Relaxed structures from a DFT study of an adlayer of N(CH3)2 on Mo/Si-terminated tetragonal MoSi2(110)

They can include metastable forms and reference structures, such as a clean host or a free molecule. Learned potentials proposed many of the starting structures, and made any amorphous part.

A slab (C6H18Mo28N3Si56), relaxed in rev-vdW-DF2 with the first 42 atoms held:
111
Lattice="12.0174 0 0 -6.0044 10.4182 0 0 0 25" pbc="T T F"
Si 10.746 0.245 6
Mo 8.155 0.744 6
Si 5.564 1.243 6
Si 3.021 1.733 6
Mo 0.43 2.232 6
Si 9.857 2.732 6
Si 7.314 3.222 6
Mo 4.723 3.721 6
Si 2.132 4.22 6
Si -0.411 4.71 6
Mo -3.002 5.209 6
Si 6.424 5.708 6
Si 3.881 6.198 6
Mo 1.29 6.697 6
Si -1.301 7.197 6
Si -3.844 7.686 6
Mo 5.583 8.186 6
Si 2.992 8.685 6
Si 0.449 9.175 6
Mo -2.142 9.674 6
Si -4.733 10.173 6
Mo 0 0 8.274
Si 9.426 0.499 8.274
Si 6.884 0.989 8.274
Mo 4.293 1.488 8.274
Si 1.702 1.988 8.274
Si -0.841 2.477 8.274
Mo 8.585 2.977 8.274
Si 5.994 3.476 8.274
Si 3.451 3.966 8.274
Mo 0.86 4.465 8.274
Si -1.731 4.964 8.274
Si 7.744 5.454 8.274
Mo 5.153 5.953 8.274
Si 2.562 6.452 8.274
Si 0.019 6.942 8.274
Mo -2.572 7.441 8.274
Si 6.854 7.941 8.274
Si 4.312 8.431 8.274
Mo 1.721 8.93 8.274
Si -0.871 9.429 8.274
Si -3.413 9.919 8.274
Mo 8.151 0.745 10.502
Mo 0.435 2.235 10.509
Mo 4.728 3.719 10.517
Mo -3.005 5.216 10.514
Si 3.888 6.194 10.535
Mo 1.301 6.691 10.493
Mo 5.585 8.192 10.512
Si 0.455 9.15 10.542
Mo -2.137 9.673 10.506
Si 10.771 0.254 10.575
Si 5.568 1.242 10.568
Si 3.026 1.714 10.551
Si 9.873 2.731 10.59
Si 7.319 3.222 10.56
Si 2.133 4.218 10.584
Si -0.388 4.701 10.593
Si 6.435 5.71 10.563
Si -1.284 7.191 10.626
Si -3.81 7.696 10.577
Si 3 8.688 10.566
Si -4.723 10.173 10.621
Si 9.399 0.501 12.712
Mo 4.287 1.478 12.722
Si 1.709 2.05 12.708
Mo 8.594 2.981 12.72
Si -1.75 5.005 12.726
Mo 5.16 5.962 12.697
Si 2.548 6.498 12.697
Si 6.851 8.002 12.718
Mo 1.709 8.919 12.712
Si -0.844 9.46 12.691
Mo 11.987 0.015 12.801
Si 6.911 0.985 12.831
Si 5.974 3.476 12.815
Si 3.499 3.98 12.83
Mo 0.845 4.468 12.805
Si 7.743 5.439 12.832
Mo -2.588 7.456 12.809
Si 4.331 8.41 12.855
Si -0.85 2.514 13.284
Si 0.048 6.961 13.303
Si -3.449 9.965 13.26
N -0.458 1.343 14.748
N -2.986 8.825 14.732
N 0.426 5.787 14.77
H 9.541 0.7 15.052
H 1.478 2.171 15.119
H -1.621 5.265 15.106
H 2.413 6.503 15.093
H 7.033 8.132 15.063
H -1.072 9.714 15.075
C 10.476 0.84 15.612
C 0.666 1.652 15.649
C 1.582 6.041 15.646
C -4.04 8.278 15.607
C -1.879 9.211 15.626
C -0.672 5.36 15.654
H -3.724 7.303 16.017
H 4.757 10.285 16.049
H 1.069 0.721 16.082
H -0.437 4.383 16.107
H 1.945 5.092 16.078
H -1.458 8.317 16.115
H 10.272 1.556 16.431
H -4.239 8.966 16.45
H -2.238 9.907 16.408
H 0.331 2.302 16.48
H -0.822 6.095 16.468
H 1.303 6.724 16.471

A slab (C6H18Mo28N3Si56), relaxed in rev-vdW-DF2 with the first 42 atoms held:
111
Lattice="12.0174 0 0 -6.0044 10.4182 0 0 0 25" pbc="T T F"
Si 10.746 0.245 6
Mo 8.155 0.744 6
Si 5.564 1.243 6
Si 3.021 1.733 6
Mo 0.43 2.232 6
Si 9.857 2.732 6
Si 7.314 3.222 6
Mo 4.723 3.721 6
Si 2.132 4.22 6
Si -0.411 4.71 6
Mo -3.002 5.209 6
Si 6.424 5.708 6
Si 3.881 6.198 6
Mo 1.29 6.697 6
Si -1.301 7.197 6
Si -3.844 7.686 6
Mo 5.583 8.186 6
Si 2.992 8.685 6
Si 0.449 9.175 6
Mo -2.142 9.674 6
Si -4.733 10.173 6
Mo 0 0 8.274
Si 9.426 0.499 8.274
Si 6.884 0.989 8.274
Mo 4.293 1.488 8.274
Si 1.702 1.988 8.274
Si -0.841 2.477 8.274
Mo 8.585 2.977 8.274
Si 5.994 3.476 8.274
Si 3.451 3.966 8.274
Mo 0.86 4.465 8.274
Si -1.731 4.964 8.274
Si 7.744 5.454 8.274
Mo 5.153 5.953 8.274
Si 2.562 6.452 8.274
Si 0.019 6.942 8.274
Mo -2.572 7.441 8.274
Si 6.854 7.941 8.274
Si 4.312 8.431 8.274
Mo 1.721 8.93 8.274
Si -0.871 9.429 8.274
Si -3.413 9.919 8.274
Mo 8.159 0.738 10.518
Mo 0.431 2.217 10.536
Si 7.327 3.232 10.544
Mo 4.717 3.735 10.52
Mo -2.988 5.206 10.489
Si 3.888 6.196 10.519
Mo 1.297 6.693 10.512
Si -3.818 7.671 10.531
Mo 5.586 8.197 10.521
Mo -2.14 9.673 10.518
Si 10.755 0.241 10.585
Si 5.573 1.236 10.565
Si 3.026 1.739 10.554
Si 9.858 2.731 10.564
Si 2.135 4.221 10.61
Si -0.388 4.715 10.581
Si 6.445 5.706 10.635
Si -1.286 7.189 10.587
Si 2.996 8.685 10.564
Si 0.447 9.153 10.581
Si -4.732 10.183 10.58
Mo 4.298 1.496 12.7
Mo 8.564 2.984 12.709
Si 5.984 3.455 12.71
Si -1.806 4.979 12.731
Si 2.618 6.47 12.686
Mo -2.573 7.434 12.718
Si 6.902 7.918 12.676
Mo 1.729 8.891 12.716
Si 9.383 0.514 12.793
Si 6.908 0.956 12.846
Si 1.732 2.075 12.793
Si -0.857 2.53 12.81
Mo 0.839 4.455 12.809
Mo 5.203 5.988 12.804
Si 4.329 8.415 12.829
Si -3.372 9.925 12.787
Mo 0.019 0.008 12.905
Si 3.522 3.961 12.92
Si -0.889 9.421 12.86
Si 0.029 6.989 13.184
Si 7.78 5.451 13.26
N 6.573 5.696 14.728
N 0.422 5.862 14.68
N 0.052 0.071 14.942
H -1.595 5.22 15.032
H 2.382 6.657 15.031
H 7.058 7.761 15.031
H 6.327 3.6 15.071
H -3.866 10.274 15.269
H 3.978 10.301 15.276
C 6.327 4.552 15.622
C -0.66 5.406 15.577
C 1.546 6.2 15.578
C 6.74 6.875 15.599
C 1.24 0.263 15.755
C 10.889 0.26 15.769
H 1.427 1.346 15.934
H 10.723 1.339 15.986
H -0.363 4.466 16.073
H 5.344 4.654 16.112
H 1.916 5.284 16.069
H 5.782 7.125 16.087
H -0.867 6.172 16.349
H 7.112 4.494 16.4
H 7.499 6.675 16.38
H 1.217 6.917 16.354
H -4.875 10.194 16.743
H 4.994 10.158 16.741

A slab (C6H18Mo28N3Si56), relaxed in rev-vdW-DF2 with the first 42 atoms held:
111
Lattice="12.0174 0 0 -6.0044 10.4182 0 0 0 25" pbc="T T F"
Si 10.746 0.245 6
Mo 8.155 0.744 6
Si 5.564 1.243 6
Si 3.021 1.733 6
Mo 0.43 2.232 6
Si 9.857 2.732 6
Si 7.314 3.222 6
Mo 4.723 3.721 6
Si 2.132 4.22 6
Si -0.411 4.71 6
Mo -3.002 5.209 6
Si 6.424 5.708 6
Si 3.881 6.198 6
Mo 1.29 6.697 6
Si -1.301 7.197 6
Si -3.844 7.686 6
Mo 5.583 8.186 6
Si 2.992 8.685 6
Si 0.449 9.175 6
Mo -2.142 9.674 6
Si -4.733 10.173 6
Mo 0 0 8.274
Si 9.426 0.499 8.274
Si 6.884 0.989 8.274
Mo 4.293 1.488 8.274
Si 1.702 1.988 8.274
Si -0.841 2.477 8.274
Mo 8.585 2.977 8.274
Si 5.994 3.476 8.274
Si 3.451 3.966 8.274
Mo 0.86 4.465 8.274
Si -1.731 4.964 8.274
Si 7.744 5.454 8.274
Mo 5.153 5.953 8.274
Si 2.562 6.452 8.274
Si 0.019 6.942 8.274
Mo -2.572 7.441 8.274
Si 6.854 7.941 8.274
Si 4.312 8.431 8.274
Mo 1.721 8.93 8.274
Si -0.871 9.429 8.274
Si -3.413 9.919 8.274
Mo 8.162 0.747 10.52
Si 3.033 1.748 10.543
Mo 0.423 2.242 10.525
Mo 4.738 3.721 10.491
Si -0.405 4.705 10.527
Mo -2.994 5.197 10.512
Si 3.902 6.182 10.539
Mo 1.281 6.689 10.511
Mo 5.581 8.191 10.506
Si 2.989 8.692 10.524
Mo -2.136 9.67 10.502
Si 10.749 0.251 10.588
Si 5.573 1.244 10.567
Si 9.857 2.728 10.611
Si 7.336 3.227 10.592
Si 2.155 4.221 10.639
Si 6.443 5.718 10.604
Si -1.304 7.194 10.569
Si -3.857 7.664 10.598
Si 0.436 9.175 10.562
Si -4.752 10.162 10.572
Mo 4.28 1.498 12.702
Si 1.709 1.959 12.718
Si 5.923 3.497 12.738
Si -1.662 4.991 12.683
Mo 5.155 5.968 12.725
Si 2.577 6.467 12.698
Mo -2.577 7.418 12.723
Si 4.271 8.403 12.691
Mo 1.718 8.926 12.68
Si -3.389 9.884 12.71
Si 9.408 0.522 12.834
Si 6.901 0.981 12.825
Mo 8.571 2.973 12.823
Mo 0.903 4.472 12.808
Si -0.897 9.447 12.843
Mo -5.982 10.415 12.793
Si -0.792 2.444 12.896
Si 0.058 6.963 12.854
Si 3.485 3.964 13.229
Si 7.739 5.49 13.221
Si 6.856 7.903 13.228
N 2.298 4.199 14.729
N 8.158 4.369 14.711
N 6.45 9.026 14.716
H 2.052 2.104 15.049
H -1.911 5.193 15.042
H 2.826 6.245 15.045
H -3.553 9.679 15.048
H 6.152 3.704 15.063
H 4.492 8.24 15.06
C 2.071 3.046 15.615
C 7.085 3.898 15.608
C 9.283 4.723 15.598
C 2.503 5.36 15.613
C 5.33 8.687 15.614
C -4.481 9.482 15.604
H 7.393 2.961 16.103
H 1.099 3.144 16.131
H 9.673 3.815 16.089
H 1.563 5.621 16.127
H 4.963 9.598 16.116
H -4.782 10.411 16.118
H 2.874 2.973 16.373
H 6.871 4.659 16.383
H 3.278 5.138 16.371
H -3.067 5.436 16.377
H 5.656 7.96 16.382
H -4.257 8.712 16.367

A slab (C6H18Mo28N3Si56), relaxed in rev-vdW-DF2 with the first 42 atoms held:
111
Lattice="12.0174 0 0 -6.0044 10.4182 0 0 0 25" pbc="T T F"
Si 10.746 0.245 6
Mo 8.155 0.744 6
Si 5.564 1.243 6
Si 3.021 1.733 6
Mo 0.43 2.232 6
Si 9.857 2.732 6
Si 7.314 3.222 6
Mo 4.723 3.721 6
Si 2.132 4.22 6
Si -0.411 4.71 6
Mo -3.002 5.209 6
Si 6.424 5.708 6
Si 3.881 6.198 6
Mo 1.29 6.697 6
Si -1.301 7.197 6
Si -3.844 7.686 6
Mo 5.583 8.186 6
Si 2.992 8.685 6
Si 0.449 9.175 6
Mo -2.142 9.674 6
Si -4.733 10.173 6
Mo 0 0 8.274
Si 9.426 0.499 8.274
Si 6.884 0.989 8.274
Mo 4.293 1.488 8.274
Si 1.702 1.988 8.274
Si -0.841 2.477 8.274
Mo 8.585 2.977 8.274
Si 5.994 3.476 8.274
Si 3.451 3.966 8.274
Mo 0.86 4.465 8.274
Si -1.731 4.964 8.274
Si 7.744 5.454 8.274
Mo 5.153 5.953 8.274
Si 2.562 6.452 8.274
Si 0.019 6.942 8.274
Mo -2.572 7.441 8.274
Si 6.854 7.941 8.274
Si 4.312 8.431 8.274
Mo 1.721 8.93 8.274
Si -0.871 9.429 8.274
Si -3.413 9.919 8.274
Mo 8.163 0.739 10.515
Mo 0.44 2.232 10.528
Mo 4.72 3.724 10.507
Si -0.407 4.706 10.538
Mo -2.996 5.199 10.501
Mo 1.288 6.702 10.518
Mo 5.576 8.199 10.522
Mo -2.146 9.672 10.484
Si 10.76 0.247 10.566
Si 5.584 1.24 10.575
Si 3.026 1.739 10.556
Si 9.857 2.733 10.587
Si 7.337 3.211 10.593
Si 2.147 4.224 10.566
Si 6.442 5.718 10.602
Si 3.892 6.198 10.562
Si -1.309 7.192 10.553
Si -3.865 7.668 10.585
Si 2.979 8.686 10.561
Si 0.464 9.176 10.58
Si -4.753 10.17 10.586
Si 9.429 0.561 12.719
Mo 4.311 1.473 12.701
Si 5.976 3.485 12.721
Mo 0.873 4.48 12.694
Si -1.723 5 12.707
Mo 5.163 5.968 12.727
Mo -2.596 7.434 12.706
Si 4.279 8.406 12.724
Si -0.913 9.423 12.701
Si -3.382 9.908 12.703
Mo 0.025 0.02 12.822
Si 1.716 1.996 12.842
Si -0.788 2.479 12.839
Mo 8.573 2.958 12.806
Si 3.478 3.947 12.837
Si 2.552 6.467 12.805
Si 0.005 6.94 12.83
Mo 1.683 8.912 12.804
Si 6.86 7.886 13.216
Si 6.885 1.028 13.265
Si 7.774 5.464 13.269
N 6.516 9.006 14.713
N 1.21 10.266 14.731
N 8.122 4.337 14.76
H -3.47 9.621 15.014
H -0.833 9.695 15.023
H 9.197 0.547 15.122
H 6.075 3.802 15.081
H -1.901 5.031 15.095
H 4.542 8.274 15.1
C 8.336 0.114 15.65
C 7.008 3.951 15.642
C 9.263 4.616 15.65
C 5.419 8.66 15.638
C -4.39 9.434 15.586
C 0.1 9.814 15.592
H 9.592 3.684 16.14
H 0.349 8.842 16.05
H 2.646 9.591 16.131
H -4.662 10.366 16.11
H 7.248 3.01 16.166
H 5.118 9.555 16.207
H -4.167 8.651 16.335
H 5.917 0.136 16.394
H 8.028 0.823 16.443
H 6.823 4.739 16.398
H -3.039 5.348 16.431
H 5.75 7.882 16.353

A slab (C8H24Mo28N4Si56), relaxed in rev-vdW-DF2 with the first 42 atoms held:
120
Lattice="12.0174 0 0 -6.0044 10.4182 0 0 0 25" pbc="T T F"
Si 10.746 0.245 6
Mo 8.155 0.744 6
Si 5.564 1.243 6
Si 3.021 1.733 6
Mo 0.43 2.232 6
Si 9.857 2.732 6
Si 7.314 3.222 6
Mo 4.723 3.721 6
Si 2.132 4.22 6
Si -0.411 4.71 6
Mo -3.002 5.209 6
Si 6.424 5.708 6
Si 3.881 6.198 6
Mo 1.29 6.697 6
Si -1.301 7.197 6
Si -3.844 7.686 6
Mo 5.583 8.186 6
Si 2.992 8.685 6
Si 0.449 9.175 6
Mo -2.142 9.674 6
Si -4.733 10.173 6
Mo 0 0 8.274
Si 9.426 0.499 8.274
Si 6.884 0.989 8.274
Mo 4.293 1.488 8.274
Si 1.702 1.988 8.274
Si -0.841 2.477 8.274
Mo 8.585 2.977 8.274
Si 5.994 3.476 8.274
Si 3.451 3.966 8.274
Mo 0.86 4.465 8.274
Si -1.731 4.964 8.274
Si 7.744 5.454 8.274
Mo 5.153 5.953 8.274
Si 2.562 6.452 8.274
Si 0.019 6.942 8.274
Mo -2.572 7.441 8.274
Si 6.854 7.941 8.274
Si 4.312 8.431 8.274
Mo 1.721 8.93 8.274
Si -0.871 9.429 8.274
Si -3.413 9.919 8.274
Mo 8.173 0.744 10.498
Mo 0.438 2.218 10.528
Si 9.843 2.745 10.535
Si 7.328 3.208 10.535
Mo 4.715 3.735 10.528
Mo 8.998 5.209 10.498
Mo 1.302 6.682 10.521
Si -1.309 7.179 10.536
Si -3.837 7.687 10.548
Mo 5.583 8.186 10.541
Si 2.986 8.684 10.548
Si 0.457 9.193 10.536
Mo -2.153 9.689 10.521
Si 10.744 0.238 10.573
Si 5.577 1.248 10.63
Si 3.013 1.737 10.563
Si 2.14 4.216 10.563
Si -0.424 4.706 10.63
Si 6.426 5.715 10.573
Si 3.886 6.194 10.603
Si -4.737 10.178 10.603
Si -0.884 2.497 12.674
Mo 8.585 2.977 12.709
Si 6.037 3.457 12.674
Si 0.017 6.95 12.719
Mo -2.55 7.429 12.693
Mo 1.698 8.943 12.693
Si -0.869 9.421 12.719
Si 9.341 0.511 12.818
Mo 4.335 1.524 12.805
Si 1.716 2.008 12.837
Si 3.436 3.945 12.837
Mo 0.818 4.43 12.805
Si 7.829 5.441 12.818
Si 6.915 7.925 12.756
Si 4.251 8.446 12.756
Mo 5.168 5.975 12.919
Si 2.486 6.475 12.854
Si -3.337 9.897 12.854
Mo 5.998 10.396 12.919
Si 6.916 0.993 13.259
Si -1.764 4.96 13.259
N 5.743 1.236 14.743
N -0.591 4.718 14.743
H -1.073 2.653 15.033
H 6.226 3.3 15.033
N 5.166 5.967 14.961
N 6 10.407 14.962
H -0.319 6.808 15.09
H -0.533 9.563 15.09
H 7.26 6.216 15.242
H 3.909 10.135 15.243
H 2.049 0.404 15.257
H 3.102 5.569 15.257
C 5.506 0.095 15.644
C 5.924 2.414 15.61
C -0.771 3.539 15.61
C -0.354 5.859 15.644
C 1.167 0.048 15.808
C 3.985 5.92 15.807
C 6.324 6.176 15.815
C 4.844 10.19 15.815
H 4.974 2.658 16.116
H 0.179 3.297 16.117
H 4.541 0.215 16.166
H 0.611 5.739 16.166
H 3.752 6.927 16.217
H -4.596 9.463 16.223
H 6.313 0.023 16.397
H 6.701 2.22 16.375
H -1.548 3.734 16.375
H -1.161 5.931 16.397
H 6.229 7.13 16.378
H 4.95 9.241 16.386
H 10.749 0.586 16.563
H 6.413 5.366 16.568
H 1.001 0.726 16.67
H 4.146 5.245 16.672

A slab (C8H24Mo28N4Si56), relaxed in rev-vdW-DF2 with the first 42 atoms held:
120
Lattice="12.0174 0 0 -6.0044 10.4182 0 0 0 25" pbc="T T F"
Si 10.746 0.245 6
Mo 8.155 0.744 6
Si 5.564 1.243 6
Si 3.021 1.733 6
Mo 0.43 2.232 6
Si 9.857 2.732 6
Si 7.314 3.222 6
Mo 4.723 3.721 6
Si 2.132 4.22 6
Si -0.411 4.71 6
Mo -3.002 5.209 6
Si 6.424 5.708 6
Si 3.881 6.198 6
Mo 1.29 6.697 6
Si -1.301 7.197 6
Si -3.844 7.686 6
Mo 5.583 8.186 6
Si 2.992 8.685 6
Si 0.449 9.175 6
Mo -2.142 9.674 6
Si -4.733 10.173 6
Mo 0 0 8.274
Si 9.426 0.499 8.274
Si 6.884 0.989 8.274
Mo 4.293 1.488 8.274
Si 1.702 1.988 8.274
Si -0.841 2.477 8.274
Mo 8.585 2.977 8.274
Si 5.994 3.476 8.274
Si 3.451 3.966 8.274
Mo 0.86 4.465 8.274
Si -1.731 4.964 8.274
Si 7.744 5.454 8.274
Mo 5.153 5.953 8.274
Si 2.562 6.452 8.274
Si 0.019 6.942 8.274
Mo -2.572 7.441 8.274
Si 6.854 7.941 8.274
Si 4.312 8.431 8.274
Mo 1.721 8.93 8.274
Si -0.871 9.429 8.274
Si -3.413 9.919 8.274
Mo 8.172 0.744 10.498
Mo 0.438 2.218 10.528
Si 9.842 2.746 10.535
Si 7.327 3.208 10.535
Mo 4.715 3.735 10.528
Mo 8.997 5.209 10.499
Mo 1.302 6.682 10.522
Si -1.309 7.179 10.536
Si -3.837 7.687 10.548
Mo 5.583 8.186 10.54
Si 2.985 8.684 10.548
Si 0.457 9.192 10.537
Mo -2.153 9.689 10.521
Si 10.744 0.238 10.573
Si 5.577 1.247 10.63
Si 3.012 1.737 10.563
Si 2.14 4.216 10.563
Si -0.424 4.706 10.63
Si 6.426 5.715 10.573
Si 3.885 6.194 10.603
Si -4.737 10.178 10.603
Si -0.885 2.497 12.675
Mo 8.584 2.977 12.71
Si 6.036 3.455 12.674
Si 0.016 6.95 12.718
Mo -2.55 7.429 12.692
Mo 1.699 8.942 12.693
Si -0.868 9.421 12.718
Si 9.341 0.513 12.818
Mo 4.335 1.522 12.805
Si 1.716 2.009 12.838
Si 3.439 3.946 12.837
Mo 0.817 4.43 12.805
Si 7.83 5.443 12.821
Si 6.914 7.925 12.754
Si 4.252 8.447 12.753
Mo 5.168 5.977 12.92
Si 2.485 6.472 12.857
Si -3.337 9.897 12.855
Mo 5.997 10.396 12.92
Si 6.915 0.992 13.26
Si -1.763 4.961 13.258
N 5.743 1.234 14.744
N -0.592 4.72 14.743
H -1.072 2.655 15.035
H 6.22 3.3 15.036
N 5.165 5.965 14.962
N 5.997 10.402 14.962
H -0.322 6.811 15.088
H -0.534 9.562 15.09
H 7.233 6.379 15.242
H 3.909 10.105 15.24
H 2.046 0.398 15.258
H 3.126 5.45 15.26
C 5.505 0.093 15.644
C 5.923 2.412 15.612
C -0.774 3.542 15.611
C -0.355 5.862 15.643
C 1.163 0.05 15.81
C 3.991 5.844 15.81
C 6.313 6.221 15.818
C 4.84 10.187 15.815
H 4.974 2.651 16.122
H 0.174 3.302 16.122
H 4.539 0.212 16.165
H 0.611 5.744 16.164
H 3.705 6.832 16.231
H -4.605 9.468 16.235
H 6.311 0.021 16.398
H 6.703 2.218 16.374
H -1.554 3.737 16.372
H -1.162 5.933 16.397
H 6.141 7.122 16.445
H 4.958 9.254 16.407
H 10.729 0.599 16.544
H 6.484 5.374 16.515
H 0.996 0.736 16.665
H 4.191 5.17 16.668

A slab (C8H24Mo28N4Si56), relaxed in rev-vdW-DF2 with the first 42 atoms held:
120
Lattice="12.0174 0 0 -6.0044 10.4182 0 0 0 25" pbc="T T F"
Si 10.746 0.245 6
Mo 8.155 0.744 6
Si 5.564 1.243 6
Si 3.021 1.733 6
Mo 0.43 2.232 6
Si 9.857 2.732 6
Si 7.314 3.222 6
Mo 4.723 3.721 6
Si 2.132 4.22 6
Si -0.411 4.71 6
Mo -3.002 5.209 6
Si 6.424 5.708 6
Si 3.881 6.198 6
Mo 1.29 6.697 6
Si -1.301 7.197 6
Si -3.844 7.686 6
Mo 5.583 8.186 6
Si 2.992 8.685 6
Si 0.449 9.175 6
Mo -2.142 9.674 6
Si -4.733 10.173 6
Mo 0 0 8.274
Si 9.426 0.499 8.274
Si 6.884 0.989 8.274
Mo 4.293 1.488 8.274
Si 1.702 1.988 8.274
Si -0.841 2.477 8.274
Mo 8.585 2.977 8.274
Si 5.994 3.476 8.274
Si 3.451 3.966 8.274
Mo 0.86 4.465 8.274
Si -1.731 4.964 8.274
Si 7.744 5.454 8.274
Mo 5.153 5.953 8.274
Si 2.562 6.452 8.274
Si 0.019 6.942 8.274
Mo -2.572 7.441 8.274
Si 6.854 7.941 8.274
Si 4.312 8.431 8.274
Mo 1.721 8.93 8.274
Si -0.871 9.429 8.274
Si -3.413 9.919 8.274
Mo 8.16 0.753 10.502
Si 5.557 1.261 10.55
Mo 0.439 2.231 10.495
Mo 4.713 3.724 10.504
Mo 9.016 5.205 10.514
Si 6.416 5.701 10.549
Si 3.884 6.195 10.539
Mo 1.293 6.689 10.493
Mo 5.583 8.197 10.507
Si 0.45 9.148 10.531
Mo -2.138 9.676 10.505
Si 10.767 0.261 10.585
Si 3.025 1.718 10.556
Si 9.883 2.73 10.608
Si 7.301 3.227 10.613
Si 2.132 4.216 10.588
Si -0.394 4.692 10.604
Si -1.284 7.185 10.616
Si -3.814 7.702 10.565
Si 3.001 8.687 10.558
Si -4.723 10.181 10.62
Si 9.385 0.517 12.736
Si 6.876 0.976 12.712
Mo 4.296 1.484 12.725
Si 1.704 2.048 12.697
Si 7.724 5.483 12.728
Mo 5.162 5.973 12.698
Si 2.55 6.487 12.694
Si 6.854 8.015 12.707
Mo 1.712 8.92 12.693
Si -0.83 9.448 12.684
Mo 11.985 0.026 12.803
Mo 8.538 2.994 12.796
Si 3.538 3.977 12.847
Mo 0.835 4.457 12.812
Si -1.772 5.007 12.755
Mo -2.587 7.463 12.785
Si 4.314 8.417 12.839
Si 5.98 3.491 13.245
Si -3.451 9.97 13.236
Si -0.913 2.514 13.302
Si 0.037 6.964 13.276
N -2.976 8.852 14.721
N -0.466 1.355 14.761
N 7.082 3.26 14.784
N 0.41 5.808 14.764
H 9.567 0.621 15.073
H 6.598 1.205 15.095
H 1.436 2.253 15.119
H -1.637 5.292 15.095
H 7.401 5.346 15.089
H 2.395 6.529 15.089
H 7.06 8.114 15.059
H -1.067 9.751 15.053
C 10.497 0.806 15.63
C -0.691 5.396 15.648
C 1.562 6.074 15.643
C -4.022 8.309 15.604
C -1.876 9.259 15.612
C 0.655 1.694 15.653
C 6.822 2.116 15.67
C 7.299 4.415 15.666
H 1.102 0.774 16.068
H -0.459 4.426 16.12
H 1.922 5.131 16.091
H -3.678 7.362 16.057
H -1.454 8.377 16.125
H 4.822 10.266 16.069
H 7.707 1.91 16.296
H 5.961 2.325 16.336
H 8.226 4.278 16.25
H 6.452 4.539 16.37
H -0.847 6.145 16.449
H -4.251 9.019 16.422
H -2.241 9.972 16.378
H 10.266 1.513 16.451
H 0.306 2.319 16.498
H 1.277 6.769 16.457

A slab (C8H24Mo28N4Si56), relaxed in rev-vdW-DF2 with the first 42 atoms held:
120
Lattice="12.0174 0 0 -6.0044 10.4182 0 0 0 25" pbc="T T F"
Si 10.746 0.245 6
Mo 8.155 0.744 6
Si 5.564 1.243 6
Si 3.021 1.733 6
Mo 0.43 2.232 6
Si 9.857 2.732 6
Si 7.314 3.222 6
Mo 4.723 3.721 6
Si 2.132 4.22 6
Si -0.411 4.71 6
Mo -3.002 5.209 6
Si 6.424 5.708 6
Si 3.881 6.198 6
Mo 1.29 6.697 6
Si -1.301 7.197 6
Si -3.844 7.686 6
Mo 5.583 8.186 6
Si 2.992 8.685 6
Si 0.449 9.175 6
Mo -2.142 9.674 6
Si -4.733 10.173 6
Mo 0 0 8.274
Si 9.426 0.499 8.274
Si 6.884 0.989 8.274
Mo 4.293 1.488 8.274
Si 1.702 1.988 8.274
Si -0.841 2.477 8.274
Mo 8.585 2.977 8.274
Si 5.994 3.476 8.274
Si 3.451 3.966 8.274
Mo 0.86 4.465 8.274
Si -1.731 4.964 8.274
Si 7.744 5.454 8.274
Mo 5.153 5.953 8.274
Si 2.562 6.452 8.274
Si 0.019 6.942 8.274
Mo -2.572 7.441 8.274
Si 6.854 7.941 8.274
Si 4.312 8.431 8.274
Mo 1.721 8.93 8.274
Si -0.871 9.429 8.274
Si -3.413 9.919 8.274
Mo 8.167 0.743 10.515
Si 3.045 1.749 10.537
Mo 0.434 2.24 10.525
Mo 4.737 3.723 10.498
Si -0.409 4.704 10.533
Mo -2.993 5.202 10.497
Si 3.902 6.183 10.539
Mo 1.278 6.695 10.517
Mo 5.577 8.191 10.513
Si 2.984 8.692 10.546
Mo -2.141 9.67 10.484
Si 10.76 0.249 10.558
Si 5.591 1.245 10.58
Si 9.862 2.736 10.598
Si 7.334 3.218 10.599
Si 2.155 4.221 10.638
Si 6.444 5.713 10.611
Si -1.301 7.189 10.565
Si -3.863 7.662 10.587
Si 0.464 9.181 10.577
Si -4.747 10.16 10.57
Si 9.45 0.582 12.716
Mo 4.306 1.478 12.703
Si 1.732 1.945 12.714
Si -1.694 4.992 12.685
Mo 5.146 5.969 12.73
Si 2.577 6.484 12.69
Mo -2.586 7.425 12.708
Si 4.274 8.428 12.705
Si -0.913 9.415 12.7
Si -3.385 9.891 12.702
Mo 0.029 0.004 12.787
Mo 8.581 2.98 12.804
Si 5.938 3.493 12.751
Mo 0.903 4.468 12.804
Mo 1.697 8.922 12.788
Si -0.772 2.457 12.897
Si 0.043 6.952 12.884
Si 6.901 1.052 13.23
Si 3.473 3.95 13.192
Si 6.87 7.893 13.199
Si 7.767 5.464 13.253
N 2.313 4.194 14.72
N 6.502 8.986 14.713
N 1.217 10.283 14.702
N 8.142 4.363 14.76
H 2.037 2.101 15.04
H 2.845 6.239 15.031
H -3.51 9.673 15.024
H -0.832 9.742 15.011
H 9.219 0.535 15.09
H 6.118 3.763 15.11
H -1.893 5.104 15.065
H 4.542 8.216 15.082
C 8.349 0.119 15.617
C 2.087 3.043 15.607
C 9.286 4.676 15.633
C 2.544 5.348 15.603
C 5.414 8.598 15.63
C -4.418 9.427 15.593
C 0.106 9.854 15.573
C 7.049 3.961 15.66
H 0.344 8.882 16.039
H 1.129 3.154 16.144
H 9.643 3.756 16.128
H 1.619 5.604 16.149
H 2.646 9.594 16.102
H 7.326 3.041 16.204
H 5.098 9.473 16.224
H -4.728 10.326 16.155
H 2.906 2.954 16.347
H 3.343 5.124 16.337
H 5.758 7.806 16.324
H -4.156 8.63 16.316
H 5.937 0.184 16.37
H 8.055 0.836 16.409
H 6.841 4.76 16.399
H -3.024 5.408 16.411
